Relaxed point defects in GeTeGa2 (I-42d)

Each is one defect in a periodic cell, named by the atoms that it adds and removes. Nearby atoms may have rearranged, and its site needn't be the most stable one. Unless it was free, the lattice is the bulk crystal's, which may come from another functional.

One interstitial Ge atom (Ga24Ge13Te12, charge -4), loosely relaxed in r2SCAN+rVV10:
49
Lattice="2.9663 -8.8989 -5.943 2.9663 8.8989 -5.943 8.8989 -2.9663 5.943" pbc="T T T"
Ga 6.995 -1.999 -7.84
Ga 4.764 1.574 -7.627
Ga 4.636 -4.096 -7.108
Ge 3.266 2.64 -6.209
Ge 8.608 -2.859 -6.074
Te 6.082 -0.044 -5.944
Te 6.104 -5.917 -5.819
Ge 3.122 -2.735 -5.772
Te 11.727 -0.089 -5.761
Ge 3.036 8.767 -5.835
Ga 4.217 4.269 -4.7
Ga 13.48 -4.586 -4.551
Ga 4.321 -7.441 -4.51
Ga 9.85 -1.477 -4.493
Ga 7.77 1.503 -4.418
Ga 7.844 -4.407 -4.347
Ga 4.255 -1.216 -4.309
Ge 2.356 5.247 -3.47
Ge 3.122 -5.904 -3.104
Te 11.894 -2.975 -3.088
Ge 9.114 -5.969 -2.979
Te 5.971 3.09 -3.046
Te 5.978 -8.879 -2.908
Te 5.961 -2.916 -2.942
Ge 8.917 0.015 -2.861
Ge 2.911 0.174 -2.89
Te 11.887 2.923 -2.941
Te 11.392 -8.474 -1.826
Ga 4.506 1.359 -1.551
Ga 7.294 5.071 -1.583
Ga 7.555 -7.16 -1.492
Ga 4.514 -4.708 -1.479
Ga 10.541 -4.694 -1.482
Ga 1.491 -1.257 -1.51
Ga 7.41 -1.191 -1.416
Ga 10.364 -10.775 -1.273
Ga 10.24 0.918 -1.036
Te 8.818 3.305 -0.464
Ge 5.964 0.175 -0.057
Ge 6.043 -5.912 0.001
Te 8.958 -2.986 -0.022
Te 3.044 -2.924 0.022
Ga 7.387 1.696 1.239
Ga 10.722 -7.384 1.407
Ga 10.721 -1.433 1.384
Ga 7.221 -4.422 1.545
Ga 4.796 -1.251 1.47
Ge 9.57 0.683 1.478
Ge 5.978 -2.804 2.899

One interstitial Ge atom (Ga24Ge13Te12, charge +1, atomic moments summing to 0.6 μB), loosely relaxed in r2SCAN+rVV10:
49
Lattice="2.9663 -8.8989 -5.943 2.9663 8.8989 -5.943 8.8989 -2.9663 5.943" pbc="T T T"
Ge 5.943 -2.933 -8.891
Ge 5.924 2.949 -8.889
Ga 4.531 -4.175 -7.371
Ga 7.411 -1.694 -7.405
Ga 4.432 1.721 -7.415
Ge 3.001 -8.888 -5.908
Te 5.967 -5.953 -5.931
Ge 2.993 -2.995 -5.935
Ge 8.879 -2.902 -5.919
Te 5.927 0.026 -5.92
Te 11.871 -0.005 -5.918
Ge 2.976 3.033 -5.948
Ga 7.692 -4.456 -4.484
Ga 4.22 -1.503 -4.468
Ga 4.212 -7.405 -4.424
Ga 13.628 -4.404 -4.407
Ga 10.134 -1.469 -4.414
Ga 7.66 1.529 -4.431
Ga 4.203 4.512 -4.432
Te 5.947 -8.892 -2.959
Te 5.897 -3.052 -3.016
Ge 8.899 0.037 -2.954
Te 5.961 3.049 -2.965
Ge 8.859 -5.903 -2.941
Te 11.85 -2.975 -2.946
Ge 3.103 -0.031 -2.915
Ga 7.345 -1.317 -1.585
Ga 10.496 1.396 -1.591
Ga 7.42 -7.182 -1.464
Ga 10.424 -4.762 -1.483
Ga 4.435 -4.74 -1.452
Ga 4.546 1.31 -1.497
Ga 7.406 4.852 -1.486
Ga 10.387 -10.669 -1.425
Ga 1.543 -1.177 -1.438
Ge 5.956 -5.938 0.003
Te 2.995 -2.952 0.012
Te 8.937 -3.032 0.01
Ge 5.955 -0.016 -0.017
Te 8.889 3.135 -0.035
Ge 8.905 0.043 0.077
Ga 10.675 -7.44 1.486
Ga 7.149 -4.437 1.485
Ga 4.724 -1.463 1.515
Ga 7.143 1.54 1.544
Ga 10.764 -1.508 1.586
Te 8.99 -5.84 2.913
Ge 5.968 -2.933 2.965
Te 8.939 -0.021 3.102

One interstitial Ge atom (Ga24Ge13Te12, charge -1, atomic moments summing to 0.5 μB), loosely relaxed in r2SCAN+rVV10:
49
Lattice="2.9663 -8.8989 -5.943 2.9663 8.8989 -5.943 8.8989 -2.9663 5.943" pbc="T T T"
Ge 5.943 0 -11.856
Ge 5.901 -3.058 -8.937
Ga 4.016 2.028 -7.779
Ga 7.313 -1.776 -7.469
Ga 4.407 -4.218 -7.426
Te 6.161 0.702 -7.301
Ge 3.008 -2.809 -6.029
Te 5.909 -5.934 -5.936
Ge 8.8 -2.897 -5.898
Ge 8.822 2.837 -5.885
Te 5.937 5.913 -5.898
Ge 2.975 2.977 -5.827
Ge 6.536 -0.652 -5.116
Ga 4.339 -1.483 -4.478
Ga 10.053 -1.385 -4.483
Ga 4.125 -7.391 -4.393
Ga 13.62 -4.453 -4.423
Ga 7.626 -4.443 -4.409
Ga 4.283 4.397 -4.395
Ga 7.772 1.332 -4.277
Te 6.012 -8.972 -3.069
Ge 2.829 -5.712 -3.132
Te 11.734 -2.973 -3.111
Ge 8.864 -5.961 -2.973
Ge 3.006 -0.068 -2.976
Ge 8.88 5.908 -2.952
Te 5.979 2.926 -2.911
Te 11.832 2.984 -2.939
Te 5.887 -3.1 -2.817
Ge 9.074 0.018 -2.771
Ga 10.365 -10.676 -1.456
Ga 7.354 -7.194 -1.506
Ga 10.34 -4.672 -1.539
Ga 7.46 -1.269 -1.486
Ga 1.497 -1.228 -1.458
Ga 4.432 1.21 -1.471
Ga 4.335 -4.853 -1.403
Ga 7.357 4.755 -1.426
Ga 10.438 1.291 -1.276
Te 8.894 -8.868 -0.022
Te 8.876 -3.013 0.046
Ge 5.971 -0.014 -0.043
Te 8.858 3.014 0.038
Ga 10.586 -7.184 1.332
Ga 7.082 -4.509 1.496
Ga 10.646 -1.554 1.516
Ga 4.792 -1.49 1.464
Ga 7.139 1.463 1.492
Te 8.881 -0.048 2.978

One interstitial Ge atom (Ga24Ge13Te12, charge -3, atomic moments summing to 0.5 μB), loosely relaxed in r2SCAN+rVV10:
49
Lattice="2.9663 -8.8989 -5.943 2.9663 8.8989 -5.943 8.8989 -2.9663 5.943" pbc="T T T"
Ge 6.03 -0.109 -11.738
Te 8.954 0.017 -8.83
Ga 7.02 -1.96 -7.797
Ga 4.686 1.651 -7.633
Ga 4.571 -4.145 -7.073
Ge 3.199 2.718 -6.175
Ge 8.671 -2.823 -6.072
Te 6 -0.014 -5.963
Te 6.104 -5.927 -5.823
Ge 3.072 -2.774 -5.764
Te 11.785 -0.055 -5.77
Ga 4.221 4.304 -4.662
Ga 4.342 -7.426 -4.458
Ga 13.542 -4.571 -4.487
Ga 9.94 -1.482 -4.463
Ga 7.736 1.475 -4.468
Ga 7.865 -4.397 -4.382
Ga 4.231 -1.257 -4.315
Ge 2.375 5.256 -3.394
Ge 3.125 -5.879 -3.072
Te 11.902 -2.976 -3.058
Te 5.971 3.059 -3.051
Ge 9.125 -5.988 -3.033
Te 5.966 -2.932 -2.974
Ge 8.887 0.011 -2.892
Ge 2.897 0.157 -2.913
Te 11.877 2.946 -2.903
Te 11.38 -8.532 -1.989
Ga 4.481 1.341 -1.564
Ga 7.288 5.035 -1.625
Ga 7.57 -7.142 -1.51
Ga 4.529 -4.694 -1.46
Ga 10.526 -4.734 -1.498
Ga 1.516 -1.238 -1.462
Ga 7.393 -1.217 -1.449
Ga 10.371 -10.803 -1.252
Ga 10.29 1.071 -1.21
Te 8.848 3.318 -0.401
Te 8.938 -3.014 -0.06
Ge 5.951 0.145 -0.089
Ge 6.047 -5.928 -0.001
Te 3.057 -2.917 0.049
Ga 7.393 1.652 1.181
Ga 10.695 -1.489 1.34
Ga 10.679 -7.352 1.503
Ga 7.208 -4.421 1.528
Ga 4.81 -1.246 1.49
Ge 9.593 0.631 1.551
Ge 5.99 -2.814 2.908

One interstitial Ga atom (Ga25Ge12Te12, charge +3), relaxed in r2SCAN+rVV10:
49
Lattice="2.9663 -8.8989 -5.943 2.9663 8.8989 -5.943 8.8989 -2.9663 5.943" pbc="T T T"
Ge 6.081 -3.056 -8.879
Te 8.86 0.016 -8.924
Ga 4.428 1.705 -7.538
Ga 4.486 -4.271 -7.36
Ga 7.367 -1.566 -7.343
Ge 8.793 -2.962 -5.955
Te 5.926 -6.008 -5.93
Te 11.839 -0.008 -5.938
Te 5.851 0.085 -5.912
Ga 7.619 -4.476 -4.471
Ga 13.636 -4.455 -4.497
Ga 4.19 -1.538 -4.464
Ga 10.122 -1.529 -4.503
Ga 7.757 1.462 -4.474
Ga 4.433 4.391 -4.469
Ga 4.145 -7.404 -4.416
Ge 2.945 -5.858 -2.972
Ge 8.872 -5.937 -3.003
Te 5.914 -3 -2.993
Te 11.846 -3.03 -2.997
Ge 2.968 -0.059 -2.982
Ge 8.891 -0.1 -2.99
Te 5.985 2.873 -2.957
Ga 10.343 1.263 -1.604
Ga 7.243 4.837 -1.627
Ga 7.41 -7.17 -1.503
Ga 10.36 -4.752 -1.518
Ga 4.458 -4.711 -1.466
Ga 1.484 -1.265 -1.498
Ga 7.406 -1.296 -1.497
Ga 4.428 1.174 -1.498
Ga 10.24 -10.762 -1.344
Ge 5.934 -0.034 -0.056
Te 8.803 3.046 -0.141
Ge 5.956 -5.933 -0.021
Ge 11.861 -5.932 -0.041
Te 8.898 -3.01 -0.042
Te 3.016 -2.944 -0.02
Ge 0.058 -0.003 -0.007
Ge 11.837 0.038 0.033
Ga 7.069 1.49 1.422
Ga 10.619 -7.404 1.452
Ga 7.153 -4.453 1.468
Ga 10.61 -1.591 1.481
Ga 4.702 -1.435 1.493
Ga 10.465 1.55 1.508
Te 8.901 -5.916 2.944
Ge 5.924 -2.954 2.924
Te 8.813 -0.072 2.97

One interstitial Ga atom (Ga25Ge12Te12, charge +1), relaxed in r2SCAN+rVV10:
49
Lattice="2.9663 -8.8989 -5.943 2.9663 8.8989 -5.943 8.8989 -2.9663 5.943" pbc="T T T"
Ge 5.94 -2.949 -8.917
Ge 5.898 2.94 -8.906
Ga 4.504 -4.169 -7.397
Ga 7.41 -1.724 -7.432
Ga 4.413 1.698 -7.441
Ge 8.876 -2.95 -5.95
Ge 2.986 -8.887 -5.938
Te 5.942 -5.952 -5.943
Ge 2.972 -2.987 -5.949
Te 5.915 -0.002 -5.943
Te 11.858 -0.004 -5.94
Ge 8.893 2.96 -5.943
Te 5.938 5.929 -5.927
Ga 7.663 -4.453 -4.482
Ga 4.195 -1.51 -4.471
Ga 10.116 -1.492 -4.465
Ga 7.646 1.494 -4.462
Ga 4.189 -7.412 -4.44
Ga 13.627 -4.424 -4.443
Ga 4.186 4.473 -4.45
Te 5.933 -8.894 -2.974
Te 5.863 -3.061 -3.02
Te 11.838 -2.989 -2.978
Ge 8.89 0.007 -3.002
Te 5.934 2.998 -2.976
Ge 8.828 -5.88 -2.925
Ge 3.085 -0.045 -2.914
Ga 7.317 -1.311 -1.621
Ga 10.486 1.331 -1.635
Ga 10.372 -10.662 -1.463
Ga 7.392 -7.178 -1.466
Ga 4.4 -4.754 -1.457
Ga 10.399 -4.739 -1.484
Ga 4.516 1.271 -1.476
Ga 7.393 4.754 -1.493
Ga 1.529 -1.2 -1.449
Te 8.911 -3.016 0.006
Ge 5.957 -0.015 0.005
Ge 11.868 0.034 -0.022
Te 8.901 3.029 -0.008
Ga 8.919 -0.006 0.067
Ga 10.656 -7.436 1.473
Ga 7.13 -4.44 1.475
Ga 4.702 -1.482 1.5
Ga 10.764 -1.528 1.573
Ga 7.086 1.54 1.569
Te 8.975 -5.838 2.899
Ge 5.936 -2.958 2.97
Te 8.929 0.008 3.061

One interstitial Ga atom (Ga25Ge12Te12, charge +2, atomic moments summing to 0.6 μB), relaxed in r2SCAN+rVV10:
49
Lattice="2.9663 -8.8989 -5.943 2.9663 8.8989 -5.943 8.8989 -2.9663 5.943" pbc="T T T"
Ge 6.031 -3.002 -8.894
Ga 4.456 1.701 -7.51
Ga 4.472 -4.245 -7.369
Ga 7.414 -1.621 -7.369
Te 5.93 -5.983 -5.938
Ge 8.837 -2.967 -5.948
Te 5.876 0.033 -5.943
Te 11.841 -0.019 -5.938
Ga 7.643 -4.474 -4.47
Ga 13.623 -4.422 -4.469
Ga 4.19 -1.527 -4.464
Ga 10.122 -1.51 -4.481
Ga 7.706 1.459 -4.479
Ga 4.371 4.418 -4.483
Ga 4.162 -7.408 -4.435
Te 5.914 -8.884 -2.986
Ge 2.957 -5.887 -2.981
Ge 8.882 -5.937 -2.989
Te 5.926 -2.993 -2.996
Te 11.847 -3.003 -2.988
Ge 2.97 -0.052 -2.984
Ge 8.878 -0.064 -2.996
Te 5.943 2.891 -2.976
Ga 10.356 1.244 -1.588
Ga 7.259 4.807 -1.616
Ga 7.414 -7.168 -1.491
Ga 4.461 -4.712 -1.483
Ga 10.37 -4.738 -1.509
Ga 1.481 -1.251 -1.495
Ga 7.403 -1.273 -1.5
Ga 4.423 1.188 -1.496
Ga 10.26 -10.757 -1.38
Te 8.803 3.046 -0.115
Ge 5.939 -5.942 -0.017
Ge 11.856 -5.934 -0.026
Te 8.883 -3.005 -0.036
Te 3.01 -2.95 -0.024
Ge 0.04 -0.001 -0.005
Ge 5.933 -0.021 -0.048
Ge 11.861 -0.002 -0.015
Ga 10.619 -7.415 1.461
Ga 7.142 -4.46 1.47
Ga 10.613 -1.583 1.473
Ga 4.707 -1.446 1.481
Ga 7.088 1.472 1.458
Ga 10.453 1.521 1.485
Te 8.898 -5.916 2.948
Ge 5.908 -2.969 2.927
Te 8.811 -0.1 3.019

Te in place of one Ga atom (Ga23Ge12Te13, charge +3), relaxed in r2SCAN+rVV10:
48
Lattice="2.9663 -8.8989 -5.943 2.9663 8.8989 -5.943 8.8989 -2.9663 5.943" pbc="T T T"
Ge 5.964 -3.014 -8.927
Ge 5.815 3.029 -8.816
Te 9.013 -0.234 -8.699
Ga 4.286 -4.107 -7.529
Ga 4.421 1.604 -7.376
Ga 7.325 -1.834 -7.323
Te 6.013 -5.704 -6.163
Ge 2.994 2.963 -5.96
Ge 8.993 -2.971 -5.95
Te 5.941 -0.03 -5.893
Ge 8.904 2.975 -5.925
Te 5.931 5.932 -5.923
Te 4.353 -7.42 -4.479
Ga 4.226 4.409 -4.465
Ga 13.55 -4.464 -4.355
Ga 7.663 -4.376 -4.425
Ga 4.16 -1.474 -4.438
Ga 10.114 -1.464 -4.418
Ga 7.698 1.488 -4.446
Ge 8.896 -5.939 -3.005
Te 5.894 -2.955 -2.972
Ge 2.94 0.02 -2.976
Ge 8.885 0.012 -2.951
Te 5.968 2.973 -2.981
Te 11.824 -2.992 -2.947
Ga 10.338 -10.527 -1.534
Ga 7.419 -7.127 -1.466
Ga 4.477 -4.682 -1.451
Ga 10.28 -4.681 -1.457
Ga 1.512 -1.274 -1.508
Ga 7.384 -1.216 -1.489
Ga 4.469 1.224 -1.542
Ga 10.414 1.209 -1.502
Ga 7.458 4.679 -1.498
Ge 11.74 5.843 -0.104
Te 8.898 -8.884 0.01
Ge 11.825 -5.865 -0.016
Te 8.866 -2.931 -0.005
Ge 5.915 0.041 -0.01
Te 8.948 2.971 -0.012
Ga 10.631 -7.403 1.409
Ga 7.163 1.515 1.437
Ga 7.202 -4.455 1.478
Ga 4.78 -1.529 1.46
Ga 10.647 -1.49 1.45
Te 8.879 0.015 2.906
Te 8.925 -5.951 2.964
Ge 5.978 -3.005 2.971

Te in place of one Ga atom (Ga23Ge12Te13, charge +1), relaxed in r2SCAN+rVV10:
48
Lattice="2.9663 -8.8989 -5.943 2.9663 8.8989 -5.943 8.8989 -2.9663 5.943" pbc="T T T"
Ge 5.924 -2.901 -9.008
Ge 5.856 2.978 -8.864
Te 9.017 -0.401 -8.574
Ga 4.278 -4.004 -7.648
Ga 4.433 1.613 -7.409
Ga 7.328 -1.978 -7.253
Te 6.038 -5.532 -6.331
Ge 3.003 2.959 -5.969
Te 5.945 -0.044 -5.915
Te 11.883 -0.037 -5.873
Ge 8.943 -3.059 -5.827
Te 4.565 -7.366 -4.476
Ga 4.169 -1.477 -4.462
Ga 4.196 4.457 -4.478
Ga 7.661 -4.499 -4.377
Ga 13.605 -4.329 -4.45
Ga 10.089 -1.469 -4.41
Ga 7.672 1.504 -4.447
Te 5.899 -2.971 -2.983
Ge 2.961 0.024 -2.997
Te 5.957 3.01 -2.987
Ge 8.953 5.877 -2.97
Ge 8.816 -6.05 -2.947
Te 11.796 -3.006 -2.947
Ge 8.862 0.024 -2.948
Ga 10.364 -10.535 -1.55
Ga 4.48 -4.713 -1.468
Ga 10.226 -4.723 -1.461
Ga 1.531 -1.217 -1.484
Ga 7.325 -1.178 -1.482
Ga 10.407 1.213 -1.496
Ga 4.413 1.304 -1.533
Ga 7.393 -7.288 -1.425
Ga 7.45 4.711 -1.449
Ge 5.955 -5.956 0
Ge 11.814 -5.871 -0.035
Te 2.989 -2.965 0.004
Te 8.832 -2.921 -0.014
Ge 5.846 0.07 0.001
Te 8.964 2.982 0
Ga 10.672 -7.42 1.434
Ga 10.639 -1.489 1.442
Ga 7.15 1.522 1.442
Ga 7.206 -4.491 1.491
Ga 4.765 -1.517 1.51
Te 8.874 0.027 2.885
Te 8.958 -5.945 2.981
Ge 8.849 -2.916 5.848

Te in place of one Ga atom (Ga23Ge12Te13, charge +2, atomic moments summing to 0.6 μB), relaxed in r2SCAN+rVV10:
48
Lattice="2.9663 -8.8989 -5.943 2.9663 8.8989 -5.943 8.8989 -2.9663 5.943" pbc="T T T"
Ge 5.938 -2.96 -8.964
Ge 5.835 3.004 -8.839
Te 9.034 -0.338 -8.623
Ga 4.263 -4.048 -7.593
Ga 4.425 1.611 -7.392
Ga 7.321 -1.909 -7.281
Te 6.016 -5.616 -6.256
Ge 2.998 2.961 -5.963
Ge 8.975 -3.015 -5.891
Te 5.945 -0.034 -5.904
Te 11.875 -0.012 -5.9
Te 5.946 5.925 -5.927
Te 4.465 -7.396 -4.466
Ga 4.161 -1.47 -4.457
Ga 4.209 4.432 -4.468
Ga 7.656 -4.436 -4.41
Ga 13.577 -4.391 -4.402
Ga 10.106 -1.469 -4.41
Ga 7.692 1.494 -4.446
Ge 8.849 -5.996 -2.985
Te 5.891 -2.96 -2.985
Ge 2.947 0.026 -2.994
Te 5.967 2.992 -2.988
Te 11.806 -3.001 -2.941
Ge 8.875 0.014 -2.947
Ga 10.356 -10.538 -1.534
Ga 4.482 -4.702 -1.46
Ga 10.233 -4.699 -1.461
Ga 1.534 -1.24 -1.487
Ga 7.343 -1.191 -1.49
Ga 10.411 1.21 -1.498
Ga 4.439 1.268 -1.548
Ga 7.461 4.693 -1.476
Ga 7.409 -7.21 -1.444
Ge 11.787 5.913 -0.091
Ge 5.951 -5.941 0.009
Ge 11.805 -5.858 -0.029
Te 8.838 -2.918 -0.012
Ge 5.875 0.064 -0.009
Te 8.962 2.978 -0.005
Ga 10.653 -7.409 1.424
Ga 10.636 -1.486 1.444
Ga 7.157 1.524 1.431
Ga 7.213 -4.483 1.487
Ga 4.79 -1.532 1.479
Te 8.868 0.022 2.894
Te 8.95 -5.949 2.984
Ge 5.994 -3.021 2.972

Ga in place of one Te atom (Ga25Ge12Te11, charge +3), loosely relaxed in r2SCAN+rVV10:
48
Lattice="2.9663 -8.8989 -5.943 2.9663 8.8989 -5.943 8.8989 -2.9663 5.943" pbc="T T T"
Ge 5.879 -2.964 -8.955
Ga 4.462 -4.231 -7.45
Ga 7.453 -1.803 -7.537
Ga 4.398 1.802 -7.548
Ge 2.995 -2.96 -6
Ge 8.868 2.9 -5.968
Te 5.954 -5.908 -5.949
Ge 8.848 -2.931 -5.895
Ge 2.968 2.913 -5.893
Te 5.942 5.896 -5.946
Ga 5.753 0.194 -5.764
Ga 13.642 -4.455 -4.568
Ga 4.226 -7.407 -4.516
Ga 10.18 -1.462 -4.5
Ga 4.221 4.435 -4.458
Ga 7.653 -4.443 -4.416
Ga 4.156 -1.556 -4.39
Ga 7.718 1.498 -4.379
Te 5.914 -8.88 -2.975
Ge 3 -5.932 -3.009
Ge 8.911 -5.925 -2.976
Te 11.886 -2.961 -3.019
Ge 8.874 -0.102 -2.974
Ge 2.999 0.077 -3
Te 5.919 2.947 -2.971
Te 11.851 2.928 -2.995
Ge 8.86 5.947 -2.988
Te 5.906 -2.989 -2.947
Ga 7.436 -7.168 -1.498
Ga 4.43 -4.74 -1.466
Ga 10.395 -4.679 -1.509
Ga 1.547 -1.324 -1.533
Ga 10.356 1.214 -1.526
Ga 7.39 4.738 -1.506
Ga 7.396 -1.281 -1.443
Ga 4.455 1.249 -1.44
Ge 0.073 0.017 -0.082
Te 8.934 -8.926 -0.048
Te 8.863 -3.019 0.006
Ge 5.942 0.007 -0.002
Te 8.88 2.97 -0.031
Ga 10.617 -7.417 1.447
Ga 7.114 -4.481 1.515
Ga 4.693 -1.469 1.465
Ga 10.552 -1.507 1.485
Ga 7.15 1.5 1.473
Te 8.894 0.01 2.941
Ga 7.455 -1.76 4.396

Ga in place of one Te atom (Ga25Ge12Te11, charge +2, atomic moments summing to 0.6 μB), relaxed in r2SCAN+rVV10:
48
Lattice="2.9663 -8.8989 -5.943 2.9663 8.8989 -5.943 8.8989 -2.9663 5.943" pbc="T T T"
Ge 5.893 -2.962 -8.956
Ga 7.391 -1.701 -7.526
Ga 4.539 1.677 -7.493
Ga 4.459 -4.197 -7.437
Ge 3.037 -2.893 -5.962
Ge 8.821 2.879 -5.955
Te 5.951 -5.901 -5.946
Ge 8.822 -2.895 -5.926
Ga 5.817 0.023 -5.919
Ge 2.997 2.876 -5.928
Te 5.928 5.905 -5.944
Ga 4.207 -7.385 -4.51
Ga 13.601 -4.455 -4.537
Ga 10.173 -1.454 -4.505
Ga 4.211 4.413 -4.472
Ga 7.672 -4.427 -4.424
Ga 4.326 -1.435 -4.426
Ga 7.639 1.432 -4.404
Te 5.923 -8.87 -2.997
Ge 2.967 -5.911 -3.018
Ge 8.92 -5.917 -2.966
Te 11.873 -2.951 -3.012
Ge 8.875 -0.093 -2.975
Ge 2.973 0.001 -2.977
Te 5.897 2.932 -2.967
Te 11.842 2.933 -2.983
Ge 8.852 5.954 -2.985
Te 5.92 -2.999 -2.935
Ga 10.411 -10.649 -1.533
Ga 7.417 -7.152 -1.494
Ga 4.418 -4.738 -1.481
Ga 10.412 -4.674 -1.494
Ga 1.501 -1.289 -1.495
Ga 10.371 1.193 -1.523
Ga 7.361 4.739 -1.523
Ga 7.411 -1.289 -1.444
Ga 4.421 1.224 -1.45
Te 8.934 -8.892 -0.043
Te 8.856 -3.026 0.026
Ge 0.028 0.015 -0.04
Ge 5.947 0.01 -0.014
Te 8.868 2.967 -0.038
Ga 10.647 -7.367 1.442
Ga 7.089 -4.504 1.525
Ga 4.697 -1.467 1.45
Ga 10.599 -1.521 1.497
Ga 7.149 1.491 1.482
Te 8.913 0.011 2.952

Te in place of one Ge atom (Ga64Ge31Te33, charge +2), relaxed in r2SCAN+rVV10:
128
Lattice="11.8652 11.8652 0 -11.8652 11.8652 0 0 11.8652 11.8859" pbc="T T T"
Ge 5.932 5.934 -0.001
Ge -0.003 5.959 0.001
Te -2.961 8.895 0.002
Te 2.97 8.894 0.001
Ge -5.904 11.865 0
Ge -0.002 11.865 0.001
Ge 5.901 11.863 0
Te -2.961 14.823 0
Te 2.969 14.822 -0.001
Te 8.886 14.85 0.027
Ge -0.002 17.765 0.001
Ge 5.929 17.798 0.002
Te 2.983 20.731 0.014
Ga -1.22 4.492 1.485
Ga -4.71 7.42 1.476
Ga 1.228 7.427 1.492
Ga -7.118 10.38 1.471
Ga -1.22 10.385 1.484
Ga 4.698 10.375 1.491
Ga -4.696 13.349 1.494
Ga 1.22 13.344 1.484
Ga 7.11 13.349 1.475
Ga -7.131 16.33 1.511
Ga -1.231 16.299 1.492
Ga 4.705 16.31 1.475
Ga 1.215 19.238 1.478
Ga -4.728 19.26 1.515
Ga -10.47 13.518 1.655
Ga -1.401 22.076 1.662
Te 2.962 5.927 2.971
Ge -0.001 8.903 2.97
Ge 5.924 8.899 2.975
Te -2.966 11.858 2.975
Te 2.961 11.858 2.972
Te 8.863 11.884 2.991
Ge -5.919 14.829 2.975
Ge 0.002 14.827 2.97
Ge 5.928 14.843 2.977
Ge 11.809 14.879 3.02
Te -2.966 17.788 2.976
Te 2.967 17.794 2.967
Te 8.887 17.797 2.973
Ge 0.053 20.711 3.018
Ge 5.937 20.759 2.974
Te 2.992 23.705 2.985
Ga -4.448 10.123 4.45
Ga 1.486 10.113 4.448
Ga 4.446 13.6 4.45
Ga 1.478 16.05 4.445
Ga -1.479 7.677 4.451
Ga -7.396 13.629 4.477
Ga -1.485 13.61 4.45
Ga -10.37 16.071 4.476
Ga -4.449 16.053 4.462
Ga 7.415 16.052 4.459
Ga -7.414 19.532 4.462
Ga -1.493 19.514 4.483
Ga 4.45 19.542 4.457
Ga -4.467 21.954 4.477
Ga 1.486 21.995 4.493
Ga -1.485 25.459 4.504
Ge 2.965 8.901 5.936
Te 0.008 11.859 5.932
Ge -2.968 14.828 5.938
Ge 2.972 14.848 5.929
Te -5.927 17.79 5.943
Te 0.01 17.785 5.948
Te 5.937 17.797 5.943
Ge 8.891 20.757 5.932
Te -5.922 23.728 5.939
Te 5.932 23.721 5.937
Ge 2.961 26.696 5.949
Te 0 29.661 5.947
Ge 8.885 14.841 5.957
Ge -2.966 20.762 5.953
Ge 2.974 20.762 5.952
Te 0.003 23.721 5.952
Ga -1.727 10.378 7.388
Ga -4.209 13.353 7.405
Ga 1.736 13.351 7.381
Ga -7.67 16.311 7.424
Ga -1.768 16.331 7.411
Ga 4.19 16.318 7.427
Ga -10.095 19.258 7.406
Ga -4.194 19.276 7.425
Ga 1.739 19.285 7.434
Ga 7.678 19.282 7.427
Ga -7.651 22.231 7.407
Ga -1.747 22.242 7.439
Ga 4.189 22.251 7.436
Ga -4.187 25.209 7.438
Ga 1.748 25.213 7.436
Ga -1.735 28.175 7.438
Ge 3.025 11.925 8.862
Te 5.932 14.837 8.916
Te 0.026 14.854 8.894
Ge -2.961 17.809 8.915
Ge 2.979 17.808 8.91
Ge 8.895 17.797 8.911
Te -5.932 20.759 8.915
Te -0.002 20.76 8.915
Te 5.93 20.754 8.916
Ge -2.959 23.733 8.917
Ge 2.966 23.729 8.916
Ge 8.855 23.676 8.868
Te -0.001 26.687 8.915
Te 5.931 26.686 8.912
Ge 2.968 29.651 8.91
Te -0.018 32.589 8.899
Ga -1.649 13.264 10.228
Ga -10.209 22.337 10.219
Ga -4.466 16.592 10.375
Ga 1.487 16.616 10.41
Ga -7.399 18.995 10.373
Ga -1.487 19.03 10.397
Ga 4.449 19.021 10.41
Ga -4.434 22.499 10.395
Ga 1.482 22.508 10.403
Ga 7.376 22.511 10.404
Ga -7.369 24.946 10.403
Ga -1.479 24.947 10.404
Ga 4.439 24.955 10.392
Ga -4.441 28.438 10.412
Ga 1.49 28.425 10.395
Ga -1.481 30.841 10.413
Te 3 14.842 11.86
Te 8.879 20.739 11.87
Te -0.003 35.581 11.884
